Relaxed point defects in La3IrCu5 (P-6m2)

Each is one defect in a periodic cell, named by the atoms that it adds and removes. Nearby atoms may have rearranged, and its site needn't be the most stable one. Unless it was free, the lattice is the bulk crystal's, which may come from another functional.

One La vacancy (Cu35Ir7La20), relaxed in r2SCAN:
62
Lattice="-2.1442 -11.1418 0 10.7212 3.7139 0 -4.2885 -7.4279 11.7968" pbc="T T T"
Cu -0.001 -9.905 0.007
Ir 2.139 -8.656 0.001
Cu 2.144 -6.177 0.004
Cu 6.45 -6.201 0.01
Ir 4.302 -4.967 0.002
Ir 0 -4.945 0.002
Ir 8.583 -4.945 0.013
Cu 0.008 -2.468 0
Ir 2.154 -1.239 0.002
La -0.01 -7.435 1.922
La 4.296 -7.432 1.921
La 2.139 -3.702 1.916
La 6.448 -3.724 1.923
La 4.278 -0.013 1.918
La 8.572 0.02 1.919
La -2.14 -11.143 1.955
Cu -0.02 -12.372 4.015
Cu -0.017 -9.918 3.988
Cu 4.301 -9.897 3.989
Cu -2.143 -8.691 4.017
Cu 2.131 -8.676 3.986
Cu 6.451 -8.655 4.011
Cu -2.143 -6.206 3.991
Cu 2.142 -6.189 3.978
Cu 6.45 -6.201 3.985
Cu 4.299 -4.96 3.988
Cu -0.002 -4.936 3.991
Cu -0.003 -2.454 3.986
Cu 4.273 -2.47 3.988
Cu 6.432 -1.241 3.992
La 2.146 -11.138 5.899
La 0.002 -7.425 5.9
La 4.282 -7.431 5.898
La -2.143 -3.721 5.899
La 2.146 -3.718 5.901
La 6.425 -3.719 5.9
Cu -2.146 -13.594 7.811
Cu -0.021 -12.368 7.784
Cu 4.29 -12.382 7.803
Cu -0.019 -9.916 7.813
Cu 4.303 -9.895 7.811
Cu -2.143 -8.69 7.781
Cu 2.133 -8.675 7.811
Cu 6.452 -8.652 7.781
Cu -2.145 -6.207 7.81
Cu 2.143 -6.189 7.82
Cu 6.45 -6.197 7.816
Cu 4.303 -4.956 7.808
Cu -0.002 -4.937 7.809
Cu 4.275 -2.468 7.809
La -2.146 -11.14 9.845
La -4.284 -14.836 9.878
La -0.002 -14.836 9.875
La 2.134 -11.151 9.874
La -0.009 -7.437 9.873
La 4.302 -7.423 9.874
La 6.449 -3.717 9.883
Cu -0.002 -9.921 11.789
Cu 4.285 -9.895 11.794
Ir 2.135 -8.666 11.782
Cu 2.135 -6.188 11.783
Ir 4.288 -4.962 11.794
